Relaxed surfaces of MgGa5O8 (F-43m)

Miller indices refer to the conventional cell with roughly a = 8.5 Å. A slab's termination, or an adsorbate's site, needn't be the most stable one. Unless it was free, the lattice is the bulk crystal's, which may come from another functional.

A (111) slab with H added as an adsorbate (10 Ga, 1 H, 2 Mg and 16 O atoms), relaxed in RPBE with the first 16 atoms held:
29
Lattice="6.0874 0 0 -3.0437 5.2718 0 0 0 23.6132" pbc="T T F"
Ga 0 3.515 5.659
Mg 0 0 6.836
O 0 1.905 7.185
O -1.394 4.319 7.185
O 1.394 4.319 7.185
O 3.044 1.757 7.427
Ga -1.507 2.644 8.297
Ga 1.507 2.644 8.297
Ga 0 5.255 8.297
O 0 3.515 9.439
O 1.653 0.954 9.558
O 4.435 0.954 9.558
O 3.044 3.364 9.558
Ga 0 0 10.233
Ga 3.044 1.757 10.88
Mg 0 3.515 11.475
O 3.043 0.193 12.11
O 1.689 2.54 12.11
O 4.398 2.54 12.11
O -3.042 5.271 12.105
Ga 1.492 0.861 13.305
Ga 4.594 0.862 13.305
Ga 3.044 3.549 13.305
O -0.001 1.701 14.267
O -1.572 4.422 14.273
O 1.569 4.422 14.267
O 3.043 1.758 14.379
Ga 0.001 3.514 14.903
H 3.042 1.759 15.351

A (111) slab with H added as an adsorbate (10 Ga, 1 H, 2 Mg and 16 O atoms), relaxed in RPBE with the first 19 atoms held:
29
Lattice="6.0874 0 0 -3.0437 5.2718 0 0 0 23.6132" pbc="T T F"
Ga 0 3.515 6.553
O 0 1.701 6.713
O 3.044 1.757 6.74
O -1.571 4.422 6.713
O 1.571 4.422 6.713
Ga 1.563 0.902 7.684
Ga 4.525 0.902 7.684
Ga 3.044 3.467 7.684
O 0 0 8.856
O 3.044 0.163 8.959
O 1.663 2.554 8.959
O 4.424 2.554 8.959
Mg 0 3.515 9.638
Ga 3.044 1.757 10.233
Ga 0 0 10.88
O 1.653 0.954 11.555
O 4.435 0.954 11.555
O 3.044 3.364 11.555
O 0 3.515 11.675
Ga 3.044 0.023 12.736
Ga 1.542 2.624 12.736
Ga 4.546 2.624 12.736
O 3.044 1.757 13.716
O 0.001 1.936 14.017
O -1.366 4.303 14.017
O 1.367 4.304 14.017
Mg 0 0 14.167
Ga 0 3.514 15.128
H 0 3.515 16.682

A (111) slab (10 Ga, 2 Mg and 16 O atoms), relaxed in RPBE with the first 16 atoms held:
28
Lattice="6.0874 0 0 -3.0437 5.2718 0 0 0 23.6132" pbc="T T F"
Ga 0 3.515 5.659
Mg 0 0 6.836
O 0 1.905 7.185
O -1.394 4.319 7.185
O 1.394 4.319 7.185
O 3.044 1.757 7.427
Ga -1.507 2.644 8.297
Ga 1.507 2.644 8.297
Ga 0 5.255 8.297
O 0 3.515 9.439
O 1.653 0.954 9.558
O 4.435 0.954 9.558
O 3.044 3.364 9.558
Ga 0 0 10.233
Ga 3.044 1.757 10.88
Mg 0 3.515 11.475
O 6.086 0.001 12.149
O 3.042 0.16 12.073
O 1.66 2.556 12.072
O 4.426 2.557 12.073
Ga 1.561 0.903 13.349
Ga 4.523 0.903 13.349
Ga 3.042 3.468 13.349
O -0.002 1.703 14.317
O 3.042 1.758 14.294
O -1.573 4.423 14.318
O 1.568 4.422 14.317
Ga -0.003 3.516 14.498

A (111) slab with OH added as an adsorbate (10 Ga, 1 H, 2 Mg and 17 O atoms), relaxed in RPBE with the first 19 atoms held:
30
Lattice="6.0874 0 0 -3.0437 5.2718 0 0 0 23.6132" pbc="T T F"
Ga 0 3.515 6.553
O 0 1.701 6.713
O 3.044 1.757 6.74
O -1.571 4.422 6.713
O 1.571 4.422 6.713
Ga 1.563 0.902 7.684
Ga 4.525 0.902 7.684
Ga 3.044 3.467 7.684
O 0 0 8.856
O 3.044 0.163 8.959
O 1.663 2.554 8.959
O 4.424 2.554 8.959
Mg 0 3.515 9.638
Ga 3.044 1.757 10.233
Ga 0 0 10.88
O 1.653 0.954 11.555
O 4.435 0.954 11.555
O 3.044 3.364 11.555
O 0 3.515 11.675
Ga 1.53 2.617 12.769
Ga 4.558 2.617 12.769
Ga 0 5.222 12.871
O 3.044 1.724 13.686
O 0 1.845 13.777
O -1.402 4.241 14.036
O 1.403 4.241 14.036
Mg 0 0.039 14.683
Ga 0 3.199 15.243
O 0 1.335 16.263
H 0.003 1.324 17.231

A (111) slab with OH added as an adsorbate (10 Ga, 1 H, 2 Mg and 17 O atoms), relaxed in RPBE with the first 19 atoms held:
30
Lattice="6.0874 0 0 -3.0437 5.2718 0 0 0 23.6132" pbc="T T F"
Ga 0 3.515 6.553
O 0 1.701 6.713
O 3.044 1.757 6.74
O -1.571 4.422 6.713
O 1.571 4.422 6.713
Ga 1.563 0.902 7.684
Ga 4.525 0.902 7.684
Ga 3.044 3.467 7.684
O 0 0 8.856
O 3.044 0.163 8.959
O 1.663 2.554 8.959
O 4.424 2.554 8.959
Mg 0 3.515 9.638
Ga 3.044 1.757 10.233
Ga 0 0 10.88
O 1.653 0.954 11.555
O 4.435 0.954 11.555
O 3.044 3.364 11.555
O 0 3.515 11.675
Ga 3.044 0.02 12.748
Ga 1.54 2.626 12.748
Ga 4.548 2.626 12.753
O 3.043 1.757 13.707
O -0.003 1.925 14.015
O -1.378 4.307 14.015
O 1.377 4.31 14.002
Mg 3.042 5.271 14.364
Ga 0.012 3.521 15.127
O 0.288 3.682 16.92
H -0.421 3.269 17.443

A (111) slab (10 Ga, 2 Mg and 16 O atoms), relaxed in RPBE with the first 19 atoms held:
28
Lattice="6.0874 0 0 -3.0437 5.2718 0 0 0 23.6132" pbc="T T F"
Ga 0 3.515 6.553
O 0 1.701 6.713
O 3.044 1.757 6.74
O -1.571 4.422 6.713
O 1.571 4.422 6.713
Ga 1.563 0.902 7.684
Ga 4.525 0.902 7.684
Ga 3.044 3.467 7.684
O 0 0 8.856
O 3.044 0.163 8.959
O 1.663 2.554 8.959
O 4.424 2.554 8.959
Mg 0 3.515 9.638
Ga 3.044 1.757 10.233
Ga 0 0 10.88
O 1.653 0.954 11.555
O 4.435 0.954 11.555
O 3.044 3.364 11.555
O 0 3.515 11.675
Ga -1.506 2.644 12.816
Ga 1.507 2.644 12.816
Ga 0 5.254 12.821
O 3.044 1.757 13.688
O 0 1.907 13.93
O -1.394 4.32 13.929
O 1.394 4.32 13.928
Mg 0 0.001 14.278
Ga 0 3.517 15.459
